Relaxed surfaces of YPO4 (P21/c)

Miller indices refer to the conventional cell with roughly a = 6.3 Å, b = 6.8 Å, c = 7.9 Å, beta = 126.1°. A slab's termination, or an adsorbate's site, needn't be the most stable one. Unless it was free, the lattice is the bulk crystal's, which may come from another functional.

A (011) slab (48 O, 12 P and 12 Y atoms), relaxed in r2SCAN:
72
Lattice="6.2908 0 0 1.6209 9.3116 0 0 0 30.0844" pbc="T T F"
O 4.159 2.065 7.653
O 6.231 3.494 8.448
P 5.206 2.371 8.722
Y 2.165 2.271 8.825
O 6.153 1.176 9.091
O 4.237 5.775 9.22
O 2.08 4.443 9.434
O 2.408 0.077 9.462
O 4.297 2.795 9.912
O 6.014 7.789 9.935
Y 6.264 5.41 10.045
P 3.024 5.493 10.071
O 2.013 6.67 10.199
P 4.96 8.758 10.52
Y 1.739 8.874 10.717
O 1.992 2.186 11.022
O 4.244 0.468 11.243
O 3.476 5.052 11.49
O 3.964 8.098 11.503
O 6.257 3.608 11.624
P 0.997 2.591 12.118
Y 4.063 2.682 12.133
O 6.035 6.188 12.22
O 6.487 1.32 12.495
O 1.469 7.951 12.892
O 1.945 3.093 13.203
Y 3.827 6.639 13.298
P 6.903 6.743 13.35
O 3.987 1.101 13.927
O 1.638 5.748 13.914
O 4.203 4.387 13.987
O 3.625 8.805 14.214
O 5.877 7.206 14.395
Y 6.17 0.481 14.718
O 5.996 2.814 14.697
P 2.924 0.524 14.875
P 4.988 3.857 15.209
O 1.916 1.566 15.387
Y 1.741 3.9 15.366
O 3.656 6.486 15.69
O 5.907 4.887 15.87
O 5.329 9.305 16.097
O 3.925 3.279 16.158
O 1.604 7.944 16.17
P 2.63 6.949 16.735
Y 5.706 7.053 16.787
O 5.967 1.287 16.881
O 1.773 5.741 17.193
O 1.425 3.06 17.589
O 3.498 7.504 17.865
Y 3.849 1.698 17.951
P 0.624 1.79 17.967
O 1.655 0.772 18.461
O 5.569 5.594 18.581
O 6.057 8.64 18.595
O 3.668 3.913 18.841
O 5.92 2.195 19.062
Y 1.503 4.818 19.367
P 4.572 4.934 19.565
O 1.228 7.021 19.885
P 6.509 8.199 20.014
Y 3.269 8.282 20.04
O 3.518 5.903 20.149
O 3.615 1.586 20.172
O 5.504 4.303 20.623
O 7.453 9.249 20.651
O 5.295 7.917 20.864
O 1.759 3.204 20.993
Y 5.747 2.109 21.259
P 2.706 2.009 21.362
O 1.681 0.887 21.636
O 3.753 2.315 22.432

A (010) slab (32 O, 8 P and 8 Y atoms), relaxed in r2SCAN:
48
Lattice="6.2908 0 0 1.6209 6.3865 0 0 0 28.8311" pbc="T T F"
O 4.518 1.693 7.824
O 2.194 2.876 8.064
P 3.232 1.889 8.626
O 2.373 0.599 8.799
Y 6.548 1.809 8.757
O 1.689 5.84 8.985
O 6.096 4.045 9.272
P 6.979 5.14 9.924
O 3.676 2.48 10.009
Y 3.828 4.969 10.008
O 5.93 6.121 10.463
O 6.359 1.718 11.026
O 1.604 4.606 11.052
O 2.025 0.192 11.602
Y 4.13 1.403 12.041
P 1.07 1.276 12.115
O 4.235 3.956 12.075
O 2.027 2.379 12.555
O 5.891 5.667 13.097
O 0.206 0.7 13.257
P 4.984 4.46 13.329
Y 1.726 4.571 13.387
O 6.001 3.358 13.698
O 3.894 4.715 14.38
O 4.018 1.671 14.451
O 1.911 3.028 15.133
Y 6.186 1.815 15.444
P 2.927 1.927 15.502
O 7.706 5.686 15.574
O 2.021 0.72 15.735
O 5.885 4.007 16.276
P 6.842 5.111 16.716
O 3.677 2.43 16.756
Y 3.782 4.984 16.79
O 5.887 6.195 17.229
O 6.307 1.78 17.779
O 1.553 4.669 17.805
O 1.982 0.266 18.368
Y 4.083 1.418 18.823
O 4.235 3.907 18.822
P 0.932 1.246 18.907
O 1.815 2.341 19.559
O 6.223 0.547 19.846
O 5.539 5.787 20.032
Y 1.363 4.577 20.074
P 4.679 4.498 20.205
O 5.718 3.51 20.767
O 3.394 4.693 21.007

A (001) slab (32 O, 8 P and 8 Y atoms), relaxed in r2SCAN:
48
Lattice="6.2908 0 0 0 6.7763 0 0 0 27.7156" pbc="T T F"
O 4.602 0.959 7.668
O 4.289 4.688 8.188
O 2.476 2.358 8.321
P 3.436 1.186 8.636
O 2.407 0.009 8.782
Y 0.175 1.144 8.964
O 0.075 3.401 8.999
Y 2.314 4.485 9.309
P 5.316 4.508 9.273
O 6.236 5.731 9.562
O 4.237 1.427 9.962
O 4.492 4.241 10.567
O 2.094 2.847 10.935
O 0.275 1.155 11.357
O 2.009 5.471 11.392
P 1.091 2.332 11.972
Y 4.139 2.383 12.039
O 4.005 6.769 12.338
O 0.042 3.379 12.364
Y 6.14 5.732 12.475
P 2.923 5.707 12.604
O 2.014 1.899 13.109
O 3.687 4.465 13.109
O 1.9 6.079 13.695
O 6.012 0.697 14.021
O 4.225 2.312 14.606
O 5.898 4.878 14.606
P 4.989 1.069 15.111
Y 1.772 1.044 15.24
O 3.907 0.007 15.378
O 1.579 3.397 15.351
P 0.53 4.444 15.743
Y 3.773 4.394 15.677
O 5.902 1.306 16.323
O 1.346 5.622 16.359
O 5.818 3.93 16.781
O 3.42 2.536 17.149
O 3.675 5.349 17.753
O 1.676 1.045 18.154
P 2.595 2.268 18.442
Y 5.597 2.292 18.407
O 1.546 3.375 18.717
Y 1.446 5.632 18.751
O 5.504 6.767 18.933
P 4.476 5.59 19.079
O 5.436 4.418 19.394
O 3.623 2.088 19.528
O 3.31 5.818 20.047

A (031) slab (80 O, 20 P and 20 Y atoms), relaxed in r2SCAN:
120
Lattice="6.2908 0 0 -1.4282 20.3226 0 0 0 27.6528" pbc="T T F"
O 1.856 1.482 7.883
O 0.752 18.856 7.888
O 5.797 2.568 8.163
P 0.821 2.14 8.802
O 3.007 17.846 8.841
O 2.798 20.214 8.756
P 1.9 18.936 8.889
Y 3.77 2.113 8.963
O 1.18 15.722 9.103
Y -1.152 19.153 9.139
O 1.653 3.288 9.438
O 1.097 11.688 9.365
O 3.132 13.375 9.357
O -1 16.974 9.68
O 0.449 1.059 9.894
O -0.977 14.622 9.896
O 3.985 4.2 10.007
P -0.008 15.831 10.021
Y 3.214 15.762 9.979
P 2.146 12.486 10.147
O 3.48 7.074 10.203
O 1.114 18.915 10.242
O 1.236 8.411 10.334
Y 5.394 12.434 10.306
O -0.394 5.751 10.885
P 2.485 7.889 11.042
O 3.14 11.651 11.022
O 1.201 13.381 11.006
P 4.984 4.514 11.126
O 3.981 1.4 11.164
Y 5.493 7.933 11.184
O 6.025 3.411 11.284
Y 1.87 4.68 11.267
O 4.694 19.254 11.393
O 0.469 16.027 11.482
O 3.012 17.332 11.641
O 3.43 8.968 11.651
O -0.606 10.448 11.846
O 3.195 14.75 12.14
Y -0.09 1.346 12.194
O 2.008 2.629 12.187
O 1.948 6.932 12.157
O 1.985 0.253 12.332
P 2.953 1.43 12.312
O 4.077 4.661 12.369
O 5.211 13.181 12.36
Y 0.812 18.232 12.386
P 3.868 18.367 12.365
P 0.274 10.592 13.121
O 1.204 11.798 13.103
P 4.202 14.102 13.091
Y 0.993 14.199 13.08
O 2.83 19.256 13.067
Y 3.293 10.7 13.198
O 1.24 9.407 13.264
O 4.911 17.766 13.31
O 5.609 7.416 13.367
O 3.759 1.578 13.617
O 1.495 4.857 13.625
O 5.131 15.087 13.782
O 6.023 2.976 13.87
O 3.368 13.206 14.028
O 1.104 16.485 14.036
O 6.242 0.297 14.343
O -0.746 10.647 14.286
O 3.623 8.656 14.388
O 3.659 6.265 14.55
Y 1.57 7.363 14.454
P 4.589 7.472 14.532
Y 3.869 3.864 14.573
P 0.661 3.962 14.562
O 0.604 19.13 14.586
O 5.943 4.882 15.293
O 0.786 13.402 15.284
P 1.909 16.633 15.341
O 2.878 17.811 15.321
P -0.434 20.018 15.288
Y 2.622 20.154 15.267
O 1.668 3.313 15.513
O 2.915 11.131 15.495
O 2.855 15.434 15.466
Y 4.953 16.717 15.459
O 5.469 7.615 15.807
O 1.851 0.731 16.012
O 1.433 9.095 16.002
O 4.394 2.036 16.171
O -1.26 19.132 16.26
Y 2.992 13.383 16.386
O 5.129 14.652 16.369
Y -0.631 10.13 16.469
P -0.122 13.549 16.527
O 0.882 16.663 16.488
O 3.662 4.682 16.646
O 1.723 6.412 16.631
P 2.378 10.174 16.611
O 5.256 12.312 16.768
Y 5.76 5.629 17.347
O 3.627 9.652 17.319
O 1.383 10.989 17.45
O 2.32 19.471 17.411
P 2.716 5.577 17.506
P 4.871 2.233 17.632
O 0.878 13.863 17.646
Y 1.648 2.301 17.674
O 5.84 3.441 17.757
O 4.414 17.004 17.758
O 5.863 1.089 17.973
O 3.21 14.775 18.215
O 1.73 4.688 18.296
O 3.766 6.375 18.288
O 3.683 2.341 18.55
Y 4.586 19.232 18.513
Y 1.092 15.95 18.69
O 1.855 0.217 18.812
P 1.535 19.45 18.764
P 4.042 15.923 18.851
O 0.636 18.172 18.896
O -0.934 15.495 19.49
O 3.007 16.581 19.769
O 2.683 19.529 19.765

A (011) slab (80 O, 20 P and 20 Y atoms), relaxed in r2SCAN with the first 48 atoms held:
120
Lattice="6.2908 0 0 1.6209 9.3116 0 0 0 39.3796" pbc="T T F"
P 4.987 3.848 15.217
Y 1.749 3.898 15.349
O 1.92 1.578 15.374
O 3.657 6.478 15.634
O 5.91 4.892 15.849
O 3.731 0.021 16.083
O 3.937 3.283 16.186
O 1.602 7.923 16.2
P 2.652 6.922 16.708
Y 5.705 7.051 16.765
O 5.957 1.269 16.945
O 1.846 5.679 17.146
O 1.396 3.082 17.586
O 3.575 7.491 17.787
Y 3.827 1.709 17.967
P 0.59 1.838 18.024
O 1.639 0.838 18.532
O 5.595 5.478 18.546
O 5.802 8.74 18.649
O 3.622 3.869 18.883
O 5.876 2.282 19.098
Y 1.492 4.863 19.383
O 1.322 7.183 19.358
P 4.545 4.912 19.515
P 6.608 8.229 19.864
O 3.541 5.958 20.022
Y 3.37 8.278 19.997
O 3.657 1.547 20.282
O 7.531 9.272 20.496
O 5.352 4.401 20.73
O 1.602 2.991 20.848
O 5.558 7.663 20.833
P 2.652 1.991 21.355
Y 5.705 2.12 21.413
O 1.287 5.65 21.593
O 1.846 0.748 21.794
O 3.017 7.462 22.234
O 3.575 2.56 22.434
Y 5.448 6.09 22.615
P 2.211 6.219 22.672
O 5.595 0.547 23.194
O 3.26 5.218 23.179
O 5.802 3.808 23.297
O 5.243 8.249 23.531
O 1.206 6.662 23.746
O 1.322 2.252 24.006
Y 3.113 9.243 24.031
P 6.166 9.293 24.163
O 4.15 2.064 7.643
O 6.22 3.492 8.444
P 5.196 2.368 8.714
Y 2.155 2.267 8.818
O 6.143 1.173 9.083
O 4.227 5.77 9.213
O 2.405 0.072 9.448
O 2.069 4.438 9.437
O 4.284 2.79 9.903
O 6.008 7.783 9.929
Y 6.253 5.406 10.043
P 3.016 5.489 10.068
O 2.007 6.667 10.201
P 4.955 8.756 10.509
Y 1.735 8.874 10.714
O 1.971 2.167 11.014
O 4.24 0.466 11.23
O 3.478 5.049 11.484
O 3.958 8.102 11.497
O 6.244 3.603 11.617
P 0.982 2.583 12.112
Y 4.052 2.674 12.124
O 6.024 6.192 12.221
O 6.471 1.32 12.504
O 1.471 7.952 12.884
O 1.935 3.095 13.187
Y 3.827 6.636 13.287
P 6.905 6.746 13.343
O 3.983 1.104 13.907
O 1.637 5.745 13.897
O 4.193 4.357 13.991
O 3.621 8.807 14.222
O 5.887 7.218 14.394
Y 6.162 0.484 14.748
O 5.995 2.798 14.724
P 2.925 0.533 14.864
P 6.608 3.297 24.515
Y 3.371 3.345 24.631
O 3.537 1.032 24.655
O 5.266 5.923 24.985
O 1.241 4.334 25.157
O 6.961 8.784 25.388
O 5.55 2.725 25.472
O 3.226 7.395 25.482
P 4.249 6.395 26.037
Y 7.326 6.505 26.093
O 1.307 0.734 26.192
O 3.392 5.189 26.496
O 3.062 2.51 26.875
O 5.129 6.949 27.159
P 2.26 1.246 27.268
Y 5.481 1.155 27.256
O 3.289 0.226 27.763
O 0.904 5.039 27.883
O 7.675 8.092 27.895
O 5.292 3.364 28.15
O 1.271 1.663 28.365
Y 3.128 4.266 28.665
P 6.198 4.385 28.871
O 2.856 6.474 29.179
P 1.847 7.652 29.312
Y 4.901 7.735 29.337
O 5.249 1.039 29.477
O 5.145 5.358 29.45
O 0.837 3.757 29.932
O 2.794 8.703 29.942
O 6.927 7.371 30.167
O 3.39 2.656 30.297
Y 1.087 1.562 30.562
P 4.337 1.461 30.666
O 3.312 0.337 30.936
O 5.382 1.765 31.737
